Relaxed structures: Im-3m Na(100) on P63/mcm Zr5Si3(10-10)

8 cells of Na(100) on 3 of Zr5Si3(10-10), with [001] along [1-210]; the film is strained by −0.5% and −4.6% in the plane and +4.1% along its normal. The learned potential PET-MAD placed the film on the substrate, for up to three pairs of terminations. DFT then relaxed up to 6 Å on each side of the interface, with the rest of the substrate held and the rest of the film rigid, and the same atoms of each slab alone.

The interface (Na48Si36Zr60), relaxed in r2SCAN+rVV10:
144
Lattice="0 7.9853 0 -16.6558 0 0 0 0 38.4" pbc="T T F"
Si -12.49 0.907 6.878
Si -6.938 0.907 6.878
Si -1.386 0.907 6.878
Zr -15.27 1.825 6.88
Zr -9.718 1.825 6.88
Zr -4.166 1.825 6.88
Zr -12.497 6.162 6.878
Zr -6.945 6.162 6.878
Zr -1.393 6.162 6.878
Si -15.273 7.08 6.875
Si -9.721 7.08 6.875
Si -4.169 7.08 6.875
Zr -12.492 2.984 8.534
Zr -6.94 2.984 8.534
Zr -1.388 2.984 8.534
Zr -15.268 5.001 8.534
Zr -9.716 5.001 8.534
Zr -4.164 5.001 8.534
Zr -13.88 0.001 9.149
Zr -8.328 0.001 9.149
Zr -2.776 0.001 9.149
Zr -11.103 0 9.151
Zr -5.551 0 9.151
Zr 0 0 9.151
Si -15.267 2.439 9.473
Si -9.715 2.439 9.473
Si -4.163 2.439 9.473
Si -12.492 5.546 9.473
Si -6.94 5.546 9.473
Si -1.388 5.546 9.473
Si -12.491 1.565 11.03
Si -6.939 1.565 11.03
Si -1.387 1.565 11.03
Si -15.266 6.419 11.029
Si -9.714 6.419 11.029
Si -4.162 6.419 11.029
Zr -13.88 3.994 11.403
Zr -11.103 3.993 11.403
Zr -8.328 3.994 11.403
Zr -5.551 3.993 11.403
Zr -2.776 3.994 11.403
Zr 0.001 3.993 11.403
Zr -15.268 1.014 11.956
Zr -9.716 1.014 11.956
Zr -4.164 1.014 11.956
Zr -12.492 6.972 11.956
Zr -6.94 6.972 11.956
Zr -1.388 6.972 11.956
Zr -12.492 2.027 13.712
Zr -6.94 2.027 13.712
Zr -1.388 2.027 13.712
Si -15.268 3.107 13.712
Si -9.716 3.107 13.712
Si -4.164 3.107 13.712
Si -12.492 4.878 13.712
Si -6.94 4.878 13.712
Si -1.388 4.878 13.712
Zr -15.268 5.958 13.712
Zr -9.716 5.958 13.712
Zr -4.164 5.958 13.712
Zr -15.268 1.017 15.459
Zr -9.716 1.016 15.454
Zr -4.164 1.016 15.454
Zr -12.492 6.97 15.453
Zr -6.94 6.968 15.459
Zr -1.388 6.969 15.454
Zr -13.879 3.994 16.011
Zr -11.104 3.993 16.007
Zr -8.328 3.992 16.011
Zr -5.551 3.992 16.011
Zr -2.776 3.993 16.007
Zr 0 3.994 16.011
Si -12.492 1.532 16.388
Si -6.939 1.531 16.389
Si -1.388 1.532 16.388
Si -15.267 6.454 16.389
Si -9.716 6.454 16.388
Si -4.164 6.454 16.388
Si -15.267 2.449 17.925
Si -9.726 2.452 17.918
Si -4.155 2.451 17.916
Si -12.482 5.535 17.915
Si -6.939 5.537 17.925
Si -1.398 5.534 17.919
Zr -11.104 0.001 18.363
Zr -8.329 0.006 18.375
Zr -5.551 0.007 18.375
Zr -2.776 0.001 18.364
Zr -13.879 7.98 18.375
Zr -0.001 7.98 18.375
Zr -12.509 2.938 18.758
Zr -6.941 2.937 18.758
Zr -1.37 2.936 18.759
Zr -15.268 5.05 18.759
Zr -9.697 5.05 18.759
Zr -4.181 5.049 18.758
Na -15.254 2.44 20.903
Na -9.906 2.407 20.862
Na -3.989 2.406 20.855
Na -6.925 5.541 20.905
Na -12.314 5.591 20.852
Na -1.581 5.576 20.866
Na -12.604 0.778 21.84
Na -1.271 0.804 21.823
Na -6.946 1.222 21.783
Na -15.278 6.773 21.783
Na -9.592 7.19 21.825
Na -4.279 7.214 21.837
Na -13.152 3.848 23.295
Na -0.615 3.854 23.308
Na -8.958 4.134 23.3
Na -4.819 4.152 23.306
Na -15.217 1.582 24.884
Na -6.9 6.409 24.884
Na -10.882 1.777 24.969
Na -2.895 1.794 24.979
Na -11.22 6.199 24.982
Na -2.542 6.22 24.963
Na -6.879 1.978 25.171
Na -15.202 6.018 25.175
Na -13.131 0.004 27.229
Na -8.967 0.004 27.229
Na -4.803 0.004 27.229
Na -0.639 0.004 27.229
Na -13.131 3.997 27.229
Na -8.967 3.997 27.229
Na -4.803 3.997 27.229
Na -0.639 3.997 27.229
Na -15.221 1.99 29.393
Na -11.057 1.99 29.393
Na -6.893 1.99 29.393
Na -2.729 1.99 29.393
Na -15.221 5.983 29.393
Na -11.057 5.983 29.393
Na -6.893 5.983 29.393
Na -2.729 5.983 29.393
Na -13.137 3.99 31.591
Na -8.973 3.99 31.591
Na -4.81 3.99 31.591
Na -0.646 3.99 31.591
Na -13.137 7.983 31.591
Na -8.973 7.983 31.591
Na -4.81 7.983 31.591
Na -0.646 7.983 31.591

The strained slab of Im-3m Na(100) alone (Na48), relaxed in r2SCAN+rVV10:
48
Lattice="0 7.9853 0 -16.6558 0 0 0 0 24" pbc="T T F"
Na -15.206 2.002 6.532
Na -11.034 1.994 6.548
Na -2.723 2.007 6.543
Na -15.212 5.994 6.544
Na -2.728 5.997 6.543
Na -6.878 1.997 6.551
Na -11.041 5.983 6.569
Na -6.885 5.989 6.567
Na -13.139 0.014 8.795
Na -8.963 0.005 8.81
Na -4.791 0.01 8.801
Na -0.637 0.011 8.788
Na -13.147 3.989 8.796
Na -8.959 3.974 8.814
Na -4.796 3.988 8.807
Na -0.643 3.995 8.791
Na -15.218 5.995 10.95
Na -11.06 5.986 10.942
Na -6.887 5.99 10.948
Na -15.22 1.999 10.96
Na -11.058 1.996 10.958
Na -6.878 1.992 10.963
Na -2.712 1.998 10.957
Na -2.719 5.995 10.953
Na -13.131 0.004 13.106
Na -8.967 0.004 13.106
Na -4.803 0.004 13.106
Na -0.639 0.004 13.106
Na -13.131 3.997 13.106
Na -8.967 3.997 13.106
Na -4.803 3.997 13.106
Na -0.639 3.997 13.106
Na -15.221 1.99 15.27
Na -11.057 1.99 15.27
Na -6.893 1.99 15.27
Na -2.73 1.99 15.27
Na -15.221 5.982 15.27
Na -11.057 5.982 15.27
Na -6.893 5.982 15.27
Na -2.73 5.982 15.27
Na -13.138 3.99 17.468
Na -8.974 3.99 17.468
Na -4.81 3.99 17.468
Na -0.646 3.99 17.468
Na -13.138 7.982 17.468
Na -8.974 7.982 17.468
Na -4.81 7.982 17.468
Na -0.646 7.982 17.468

The interface (Na48Si36Zr60), relaxed in r2SCAN+rVV10:
144
Lattice="0 7.9853 0 -16.6558 0 0 0 0 38.4" pbc="T T F"
Si -15.268 2.424 6.657
Si -9.716 2.424 6.657
Si -4.164 2.424 6.657
Si -12.492 5.566 6.662
Si -6.94 5.566 6.662
Si -1.388 5.566 6.662
Zr -16.651 0.004 7.015
Zr -13.887 0.005 7.018
Zr -11.1 0.004 7.015
Zr -8.335 0.005 7.018
Zr -5.548 0.004 7.015
Zr -2.783 0.005 7.018
Zr -12.492 2.988 7.5
Zr -6.94 2.988 7.5
Zr -1.388 2.988 7.5
Zr -15.273 5.007 7.494
Zr -9.721 5.007 7.494
Zr -4.17 5.007 7.494
Si -12.492 0.918 9.273
Si -6.94 0.918 9.273
Si -1.388 0.918 9.273
Zr -15.269 1.976 9.332
Zr -9.717 1.976 9.332
Zr -4.165 1.976 9.332
Zr -12.494 6.011 9.334
Zr -6.942 6.011 9.334
Zr -1.39 6.011 9.334
Si -15.269 7.067 9.273
Si -9.717 7.067 9.273
Si -4.166 7.067 9.273
Zr -12.495 2.982 11.048
Zr -6.944 2.982 11.048
Zr -1.391 2.982 11.048
Zr -15.269 5.004 11.048
Zr -9.717 5.004 11.048
Zr -4.165 5.004 11.048
Zr -13.88 0 11.597
Zr -11.104 0 11.597
Zr -8.328 0 11.597
Zr -5.552 0 11.597
Zr -2.776 0 11.597
Zr 0 0 11.597
Si -15.268 2.439 11.983
Si -9.716 2.439 11.983
Si -4.164 2.439 11.983
Si -12.492 5.546 11.983
Si -6.94 5.546 11.983
Si -1.388 5.546 11.983
Si -12.492 1.554 13.517
Si -6.94 1.554 13.517
Si -1.388 1.554 13.517
Si -15.268 6.432 13.517
Si -9.716 6.432 13.517
Si -4.164 6.432 13.517
Zr -13.88 3.993 13.902
Zr -11.104 3.993 13.902
Zr -8.328 3.993 13.902
Zr -5.552 3.993 13.902
Zr -2.776 3.993 13.902
Zr 0 3.993 13.902
Zr -15.27 1.004 14.465
Zr -9.715 1.004 14.465
Zr -4.164 1.007 14.464
Zr -12.492 6.979 14.463
Zr -6.941 6.982 14.464
Zr -1.387 6.982 14.464
Zr -12.491 2.02 16.192
Zr -6.939 2.024 16.198
Zr -1.389 2.024 16.2
Si -15.266 3.108 16.217
Si -9.717 3.108 16.218
Si -4.163 3.118 16.214
Si -12.491 4.869 16.214
Si -6.938 4.879 16.216
Si -1.389 4.879 16.217
Zr -15.267 5.964 16.199
Zr -9.716 5.963 16.199
Zr -4.164 5.967 16.192
Zr -15.262 0.976 17.879
Zr -9.723 0.977 17.88
Zr -4.167 0.992 17.861
Zr -12.493 6.996 17.859
Zr -6.935 7.012 17.874
Zr -1.397 7.013 17.877
Zr -13.874 3.983 18.534
Zr -11.107 3.985 18.536
Zr -8.326 3.994 18.537
Zr -5.545 4.005 18.535
Zr -2.779 4.004 18.537
Zr 0.001 3.995 18.538
Si -12.489 1.546 18.861
Si -6.928 1.569 18.886
Si -1.391 1.569 18.888
Si -15.255 6.421 18.886
Si -9.719 6.42 18.887
Si -4.163 6.443 18.859
Na -4.101 1.109 20.944
Na -12.452 6.907 20.945
Na -15.502 1.298 20.956
Na -9.454 1.31 20.953
Na -7.168 6.712 20.95
Na -1.116 6.688 20.95
Na -12.479 2.664 21.733
Na -4.149 5.34 21.731
Na -6.749 3.099 21.757
Na -1.521 3.139 21.766
Na -15.071 4.908 21.751
Na -9.855 4.885 21.757
Na -6.119 0.184 23.812
Na -2.041 0.221 23.814
Na -14.453 7.825 23.818
Na -10.361 7.788 23.814
Na -4.107 2.677 24.774
Na -12.434 5.329 24.771
Na -8.483 2.301 25.018
Na -16.309 2.354 24.974
Na -7.976 5.649 24.968
Na -0.167 5.698 25.005
Na -12.386 2.025 25.36
Na -4.06 5.978 25.356
Na -14.484 0.008 27.414
Na -10.32 0.008 27.414
Na -6.156 0.008 27.414
Na -1.992 0.008 27.414
Na -14.484 4.001 27.414
Na -10.32 4.001 27.414
Na -6.156 4.001 27.414
Na -1.992 4.001 27.414
Na -16.574 1.994 29.578
Na -12.41 1.994 29.578
Na -8.246 1.994 29.578
Na -4.082 1.994 29.578
Na -16.574 5.986 29.578
Na -12.41 5.986 29.578
Na -8.246 5.986 29.578
Na -4.082 5.986 29.578
Na -14.49 0.001 31.776
Na -10.326 0.001 31.776
Na -6.162 0.001 31.776
Na -1.998 0.001 31.776
Na -14.49 3.994 31.776
Na -10.326 3.994 31.776
Na -6.162 3.994 31.776
Na -1.998 3.994 31.776

The interface (Na48Si36Zr60), relaxed in r2SCAN+rVV10:
144
Lattice="0 7.9853 0 -16.6558 0 0 0 0 38.4" pbc="T T F"
Zr -12.494 2.934 6.88
Zr -6.942 2.934 6.88
Zr -1.39 2.934 6.88
Zr -15.27 5.057 6.88
Zr -9.718 5.057 6.88
Zr -4.166 5.057 6.88
Zr -16.653 0.003 7.311
Zr -13.882 0.003 7.309
Zr -11.101 0.003 7.311
Zr -8.33 0.003 7.309
Zr -5.549 0.003 7.311
Zr -2.778 0.003 7.309
Si -15.265 2.45 7.59
Si -9.713 2.45 7.59
Si -4.161 2.45 7.59
Si -12.49 5.539 7.587
Si -6.938 5.539 7.587
Si -1.386 5.539 7.587
Si -12.491 1.529 9.236
Si -6.939 1.529 9.236
Si -1.387 1.529 9.236
Si -15.266 6.458 9.235
Si -9.714 6.458 9.235
Si -4.162 6.458 9.235
Zr -13.88 3.995 9.572
Zr -11.104 3.994 9.574
Zr -8.328 3.995 9.572
Zr -5.552 3.994 9.574
Zr -2.776 3.995 9.572
Zr 0 3.994 9.574
Zr -15.269 1.022 10.153
Zr -9.717 1.022 10.153
Zr -4.165 1.022 10.153
Zr -12.493 6.963 10.152
Zr -6.941 6.963 10.152
Zr -1.39 6.963 10.152
Zr -12.492 2.027 11.896
Zr -6.94 2.027 11.896
Zr -1.388 2.027 11.896
Si -15.268 3.107 11.896
Si -9.716 3.107 11.896
Si -4.164 3.107 11.896
Si -12.492 4.878 11.896
Si -6.94 4.878 11.896
Si -1.388 4.878 11.896
Zr -15.268 5.958 11.896
Zr -9.716 5.958 11.896
Zr -4.164 5.958 11.896
Zr -15.268 1.014 13.651
Zr -9.716 1.014 13.651
Zr -4.164 1.014 13.651
Zr -12.492 6.972 13.651
Zr -6.94 6.972 13.651
Zr -1.388 6.972 13.651
Zr -13.88 3.993 14.196
Zr -11.104 3.996 14.197
Zr -8.328 3.995 14.198
Zr -5.552 3.993 14.197
Zr -2.776 3.99 14.198
Zr 0 3.99 14.197
Si -12.489 1.559 14.584
Si -6.943 1.559 14.585
Si -1.388 1.562 14.594
Si -15.271 6.427 14.584
Si -9.716 6.423 14.594
Si -4.161 6.427 14.585
Si -15.276 2.437 16.121
Si -4.155 2.437 16.122
Si -9.716 2.452 16.123
Si -12.483 5.549 16.121
Si -6.948 5.549 16.122
Si -1.388 5.534 16.123
Zr -13.88 0 16.485
Zr -11.1 0.003 16.494
Zr -8.332 0.003 16.494
Zr -5.552 0 16.485
Zr -2.772 7.983 16.494
Zr -0.005 7.983 16.494
Zr -12.492 3.009 17.081
Zr -6.941 3.009 17.082
Zr -1.388 2.995 17.14
Zr -15.268 4.977 17.081
Zr -9.716 4.991 17.14
Zr -4.164 4.977 17.082
Si -12.483 0.904 18.733
Si -6.949 0.905 18.734
Zr -15.228 1.837 18.73
Zr -4.204 1.836 18.731
Zr -9.717 1.91 18.743
Zr -12.532 6.15 18.73
Zr -1.388 6.077 18.743
Zr -6.901 6.151 18.731
Si -15.276 7.082 18.733
Si -4.155 7.081 18.734
Si -1.388 0.847 18.796
Si -9.717 7.141 18.795
Na -12.388 3.284 20.496
Na -7.047 3.286 20.495
Na -15.373 4.703 20.495
Na -4.058 4.701 20.495
Na -1.387 2.952 20.856
Na -9.718 5.036 20.852
Na -11.454 0.021 21.381
Na -7.991 0.023 21.379
Na -16.308 7.971 21.378
Na -3.117 7.971 21.379
Na -14.11 2.068 22.992
Na -5.328 2.06 22.984
Na -9.721 2.441 23.038
Na -1.387 5.557 23.035
Na -13.667 5.951 22.988
Na -5.772 5.954 22.978
Na -11.692 0.061 25.096
Na -7.748 0.061 25.095
Na -7.662 4.091 25.146
Na -16.084 7.965 25.093
Na -3.359 7.962 25.093
Na -15.988 3.94 25.163
Na -3.453 3.939 25.155
Na -11.773 4.092 25.152
Na -13.884 2.018 27.333
Na -9.72 2.018 27.333
Na -5.556 2.018 27.333
Na -1.392 2.018 27.333
Na -13.884 6.01 27.333
Na -9.72 6.01 27.333
Na -5.556 6.01 27.333
Na -1.392 6.01 27.333
Na -15.974 0.011 29.497
Na -11.81 0.011 29.497
Na -7.646 0.011 29.497
Na -3.482 0.011 29.497
Na -15.974 4.003 29.497
Na -11.81 4.003 29.497
Na -7.646 4.003 29.497
Na -3.482 4.003 29.497
Na -13.89 2.011 31.695
Na -9.726 2.011 31.695
Na -5.562 2.011 31.695
Na -1.399 2.011 31.695
Na -13.89 6.003 31.695
Na -9.726 6.003 31.695
Na -5.562 6.003 31.695
Na -1.399 6.003 31.695
